CaPdAu6 (I4/mmm)

CaPdAu6 was derived from MgPdAu6 (I4/mmm; itself a constructed crystal) by replacing Mg by Cd, then replacing Cd by Ca.

How was it computed?
We optimised the atoms and lattice with plane-wave r2SCAN in our DFT code, keeping the symmetry. For comparison we relaxed it with PBEsol (our DFT code), the machine-learned potential PET-MAD-S 1.6 and MS0 (VASP).

Computing times, on virtual CPUs of a shared AMD EPYC server
Method | k-points | One run
r2SCAN (our DFT code) | 9×9×9 | 82 s on 1 CPU
PBEsol (our DFT code) | 9×9×9 | 49 s on 1 CPU
SCAN (VASP) | 9×9×9 | not given
MS0 (VASP) | 9×9×9 | not given
HSE06 (our DFT code) | 7×7×7 | 36 s on 8 CPUs
HSEsol (our DFT code) | 7×7×7 | 43 s on 8 CPUs
PET-MAD-S 1.6 | n/a | under 1 s on 1 CPU
One run is the wall time to compute the 8-atom cell from scratch, at fixed geometry with those k-points, plus any analysis of its bands, orbitals and charges, which differs between methods.

MS0 is the first meta-GGA “made simple”. The density of states is a broadened average over interpolated bands, and can be 20% or more from the value at the Fermi level itself.

Where are the atoms?
The crystal is tetragonal (I4/mmm). Its primitive cell in fractional coordinates:
a, b, c = 4.078, 4.078, 9.12 Å; α, β, γ = 102.92°, 77.08°, 90°
Ca 0 0 0
Pd 0.5 0.5 0
Au 0.2543 0.7457 0.4914
Au 0.7457 0.2543 0.5086
Au 0.6257 0.8743 0.7485
Au 0.3743 0.1257 0.2515
Au 0.1257 0.3743 0.7485
Au 0.8743 0.6257 0.2515

What does the calculation predict?
Property | r2SCAN | PBEsol | PET-MAD-S 1.6 | MS0
Formation energy (eV/atom) | −0.320 | −0.295 | −0.323 | −0.298
Volume per atom (Å³) | 17.99 | 17.42 | 18.18 | 17.44
Bulk modulus (GPa) | n/a | 140 | 110 | n/a
Density of states at E_F (states/eV per atom) | 0.25 | 0.26 | n/a | 0.26
Shear modulus (GPa) | n/a | 36 | 25 | n/a
Debye temperature from elasticity (K) | n/a | 195 | 164 | n/a
Highest phonon at Γ (cm⁻¹) | 243 | 250 | 242 | n/a

It has no band gap in r2SCAN, and the states at the Fermi level are mainly Au s and Au d. It has none in HSE06 or HSEsol either.

What is known of its stability?
At 0 K, r2SCAN finds no imaginary vibration at the zone centre.